Relaxed surfaces of CaAu8Al4 (I4/mmm)

Miller indices refer to the conventional cell with roughly a = 9.2 Å, c = 5.6 Å. A slab's termination, or an adsorbate's site, needn't be the most stable one. Unless it was free, the lattice is the bulk crystal's, which may come from another functional.

A (100) slab (12 Al, 24 Au and 3 Ca atoms), relaxed in r2SCAN with the first 13 atoms held:
39
Lattice="5.5793 0 0 0 9.0807 0 0 0 27.0415" pbc="T T F"
Au 2.79 1.599 12.05
Au 0 2.522 12.05
Ca 2.79 4.54 12.05
Au 0 6.559 12.05
Au 2.79 7.481 12.05
Au 0 0 13.65
Au 0 4.54 14.069
Al 1.395 2.27 14.321
Al 4.184 2.27 14.321
Al 1.395 6.811 14.321
Al 4.184 6.811 14.321
Au 2.79 0 14.572
Au 2.79 4.54 14.991
Ca 0 0 7.23
Au 2.79 2.156 7.527
Au 2.79 6.925 7.527
Au 0 2.86 7.579
Au 0 6.221 7.579
Au 2.79 4.54 9.152
Au 2.79 0 9.602
Al 1.405 2.266 9.766
Al 4.175 2.266 9.766
Al 1.405 6.815 9.766
Al 4.175 6.815 9.766
Au 0 4.54 10.074
Au 0 0 10.155
Ca 0 0 16.591
Au 2.79 2.026 16.622
Au 0 2.923 16.586
Au 0 6.158 16.586
Au 2.79 7.055 16.622
Au 2.79 0 18.847
Al 1.391 2.3 18.883
Al 4.188 2.3 18.883
Al 1.391 6.78 18.883
Al 4.188 6.78 18.883
Au 0 4.54 19.153
Au 2.79 4.54 19.282
Au 0 0 19.402

A (101) slab (12 Al, 24 Au and 3 Ca atoms), relaxed in r2SCAN with the first 15 atoms held:
39
Lattice="7.0008 0 0 1.1116 6.912 0 0 0 29.0618" pbc="T T F"
Au 5.692 4.85 12.044
Au 1.907 1.625 12.264
Au 4.58 0.589 13.101
Al 6.445 2.509 13.101
Au 1.309 4.428 13.101
Al 3.5 5.965 13.101
Au 3.982 3.393 13.938
Au 0.197 0.168 14.158
Au 2.87 0.344 15.478
Al 5.333 1.562 15.478
Au 0.796 2.779 15.478
Al 2.389 5.018 15.478
Ca 5.889 5.018 15.478
Au 3.469 2.955 16.798
Au 7.796 6.643 17.017
Au 4.204 3.582 7.831
Al 4.729 1.158 8.336
Al 1.894 4.485 8.336
Au 6.622 5.643 8.312
Au 6.777 2.829 8.393
Au 3.869 6.242 8.393
Au 2.304 1.963 9.303
Ca 8.075 6.88 10.638
Al 3.491 0.068 10.733
Al 0.621 3.436 10.733
Au 5.063 2.287 10.793
Au 3.062 4.636 10.793
Al 4.24 0.56 17.875
Au 6.063 2.535 17.856
Al 1.226 4.097 17.875
Au 3.466 5.584 17.856
Au 1.737 1.48 18.458
Au 5.959 5.077 19.212
Ca 3.712 3.162 20.119
Au 5.337 0.795 20.303
Al 7.17 2.964 20.252
Au 1.632 5.143 20.303
Al 4.065 6.608 20.252
Au 0.952 0.811 21.21

A (310) slab (32 Al, 64 Au and 8 Ca atoms), relaxed in r2SCAN:
104
Lattice="5.5793 0 0 0 28.7156 0 0 0 26.5063" pbc="T T F"
Au 0 2.642 7.554
Au 2.79 2.588 7.596
Al 1.386 0.471 7.909
Al 4.193 0.471 7.909
Au 2.79 23.164 8.097
Au 0 8.958 8.158
Au 0 23.484 8.206
Au 2.79 9.447 8.359
Au 0 16.469 8.365
Au 2.79 16.392 8.544
Al 1.397 4.475 8.729
Al 4.183 4.475 8.729
Ca 2.79 25.99 8.678
Ca 0 11.72 8.825
Au 2.79 6.637 8.88
Au 0 20.652 9.121
Al 1.382 18.442 9.167
Al 4.198 18.442 9.167
Au 0 27.584 9.338
Au 2.79 13.839 9.664
Au 0 6.506 9.783
Au 2.79 20.612 9.814
Au 2.79 0.009 10.015
Au 0 14.302 10.011
Al 1.381 22.844 10.304
Al 4.198 22.844 10.304
Al 1.407 8.739 10.425
Al 4.172 8.739 10.425
Au 2.79 3.029 10.642
Au 0 25.099 10.742
Au 2.79 11.082 10.79
Au 0 3.801 10.882
Au 0 17.29 11.244
Au 2.79 18.143 11.391
Au 2.79 24.904 11.442
Ca 2.79 5.785 11.637
Au 0 10.662 11.607
Au 0 0.804 11.712
Al 1.397 13.042 11.839
Al 4.182 13.042 11.839
Al 1.37 27.131 11.774
Al 4.209 27.131 11.774
Ca 0 20.094 11.947
Au 2.79 15.362 12.174
Au 0 7.732 12.469
Au 2.79 22.148 12.458
Au 2.79 8.51 12.722
Au 0 22.887 12.724
Au 2.79 0.494 12.763
Al 1.397 2.79 12.909
Al 4.182 2.79 12.909
Au 0 15.037 13.011
Au 0 5.064 13.495
Al 1.397 17.311 13.597
Al 4.182 17.311 13.597
Au 2.79 19.607 13.744
Au 2.79 11.59 13.784
Au 0 25.93 13.783
Au 0 12.369 14.037
Au 2.79 26.668 14.048
Au 2.79 4.739 14.332
Ca 0 0.007 14.559
Al 1.397 7.059 14.667
Al 4.182 7.059 14.667
Al 1.37 21.685 14.732
Al 4.209 21.685 14.732
Au 0 19.297 14.794
Au 0 9.439 14.899
Ca 2.79 14.315 14.869
Au 2.79 1.958 15.116
Au 2.79 23.912 15.065
Au 0 2.811 15.262
Au 0 16.3 15.624
Au 2.79 9.018 15.716
Au 0 23.718 15.765
Au 2.79 17.072 15.864
Al 1.407 11.362 16.081
Al 4.172 11.362 16.081
Al 1.381 25.973 16.202
Al 4.198 25.973 16.202
Au 0 5.799 16.496
Au 2.79 20.092 16.491
Au 0 13.595 16.723
Au 2.79 28.205 16.693
Au 2.79 6.262 16.843
Au 0 21.233 17.169
Al 1.382 1.659 17.339
Al 4.198 1.659 17.339
Au 0 28.165 17.385
Au 2.79 13.464 17.627
Ca 0 8.381 17.681
Al 1.397 15.626 17.777
Al 4.183 15.626 17.777
Ca 2.79 22.827 17.828
Au 2.79 3.709 17.962
Au 0 3.632 18.141
Au 2.79 10.654 18.147
Au 0 11.143 18.348
Au 0 25.332 18.3
Au 2.79 25.653 18.409
Al 1.386 19.63 18.597
Al 4.193 19.63 18.597
Au 2.79 17.513 18.911
Au 0 17.459 18.952

A (111) slab (20 Al, 40 Au and 5 Ca atoms), relaxed in r2SCAN with the first 24 atoms held:
65
Lattice="10.6578 0 0 -2.9208 10.2497 0 0 0 24.807" pbc="T T F"
Ca 2.408 6.227 10.98
Au 5.231 1.491 11.722
Au 7.737 4.81 11.722
Au 0.259 1.592 11.916
Au 6.277 9.564 11.916
Al -0.256 4.216 12.033
Al 5.073 4.216 12.033
Al -1.717 9.341 12.033
Al 3.612 9.341 12.033
Au -0.772 6.84 12.149
Au 0.948 9.118 12.149
Au 2.408 3.622 12.344
Au 4.914 6.941 12.344
Ca 7.737 2.205 13.085
Au 2.408 0.788 13.827
Au 7.639 7.718 13.827
Au 0.948 5.541 14.022
Au 2.668 7.82 14.022
Al 5.073 0.193 14.138
Al 10.401 0.193 14.138
Al 3.612 5.318 14.138
Al 8.941 5.318 14.138
Au 4.557 2.817 14.255
Au 6.277 5.095 14.255
Al 8.197 1.858 7.71
Au 0.124 2.64 7.653
Au 5.232 9.407 7.653
Al 2.802 1.929 7.813
Al 6.649 7.027 7.813
Au -1.434 7.242 7.817
Au 0.379 9.644 7.817
Al 1.28 7.079 7.863
Au 5.442 1.405 8.027
Au 2.235 4.63 7.985
Au 7.878 4.631 8.027
Au 3.896 6.832 7.985
Ca -2.743 10.116 8.531
Au -0.084 5.447 9.621
Au 2.476 8.838 9.621
Al 6.551 3.1 9.657
Au 3.934 3.294 9.812
Au 5.647 5.563 9.812
Al 1.263 3.083 9.935
Al -0.207 8.201 9.917
Al 5.118 8.19 9.935
Au 7.465 0.641 10.082
Au 9.166 2.895 10.082
Au 2.467 0.722 10.322
Au 7.719 7.679 10.322
Au -0.454 2.967 14.465
Au 4.759 9.873 14.465
Ca -0.577 8.481 15.399
Au 2.324 3.795 16.063
Au 4.725 6.975 16.063
Al 8.895 1.331 16.229
Au 6.273 1.563 16.192
Au 7.953 3.788 16.192
Au 0.918 1.183 16.269
Al 3.516 1.324 16.274
Al 2.058 6.491 16.35
Al 7.428 6.506 16.274
Au 6.85 9.042 16.269
Au -0.596 5.774 16.455
Au 2.021 9.241 16.455
Ca 5.058 4.227 17.08

A (100) slab (24 Al, 48 Au and 6 Ca atoms), relaxed in r2SCAN:
78
Lattice="5.5793 0 0 0 18.1614 0 0 0 28.641" pbc="T T F"
Ca 0 0.026 7.188
Au 0 15.377 7.538
Au 2.79 15.859 7.517
Au 2.79 2.336 7.597
Au 0 2.82 7.599
Au 2.79 13.38 9.149
Au 2.79 4.793 9.19
Au 0 9.064 9.281
Au 2.79 9.067 9.431
Al 1.412 15.836 9.711
Al 4.167 15.836 9.711
Au 2.79 18.159 9.656
Al 1.402 2.311 9.786
Al 4.177 2.311 9.786
Al 1.399 11.235 9.781
Al 4.181 11.235 9.781
Al 1.392 6.911 9.851
Al 4.187 6.911 9.851
Au 0 13.51 9.877
Au 0 4.636 9.954
Au 0 18.152 10.093
Au 0 15.639 11.934
Au 2.79 1.7 12.05
Au 0 2.51 12.033
Ca 2.79 4.601 12.05
Au 0 11.567 12.035
Ca 2.79 13.555 11.996
Au 2.79 16.462 12.012
Au 0 6.591 12.124
Au 2.79 7.517 12.106
Au 2.79 10.644 12.064
Au 0 9.094 13.704
Au 0 18.144 13.669
Au 0 13.632 14.026
Au 0 4.532 14.175
Al 1.398 15.881 14.24
Al 4.181 15.881 14.24
Al 1.395 2.27 14.321
Al 4.184 2.27 14.321
Al 1.395 11.351 14.321
Al 4.184 11.351 14.321
Al 1.392 6.821 14.401
Al 4.188 6.821 14.401
Au 2.79 0.009 14.466
Au 2.79 9.069 14.615
Au 2.79 13.608 14.937
Au 2.79 4.557 14.972
Au 0 15.185 16.535
Au 2.79 16.111 16.517
Au 2.79 2.03 16.608
Au 0 2.84 16.591
Au 0 6.24 16.629
Ca 0 9.147 16.645
Au 2.79 11.135 16.606
Au 0 12.057 16.577
Ca 0 18.1 16.591
Au 2.79 7.063 16.707
Au 2.79 4.55 18.548
Au 2.79 18.066 18.687
Au 2.79 9.192 18.764
Al 1.397 15.79 18.79
Al 4.182 15.79 18.79
Al 1.388 2.229 18.855
Al 4.192 2.229 18.855
Al 1.378 6.865 18.93
Al 4.202 6.865 18.93
Al 1.391 11.467 18.86
Al 4.188 11.467 18.86
Au 0 4.542 18.985
Au 0 13.635 19.21
Au 2.79 13.637 19.36
Au 0 9.321 19.492
Au 0 17.909 19.451
Au 2.79 1.72 21.042
Au 0 2.204 21.044
Au 0 6.843 21.124
Au 2.79 7.325 21.103
Ca 2.79 4.515 21.454
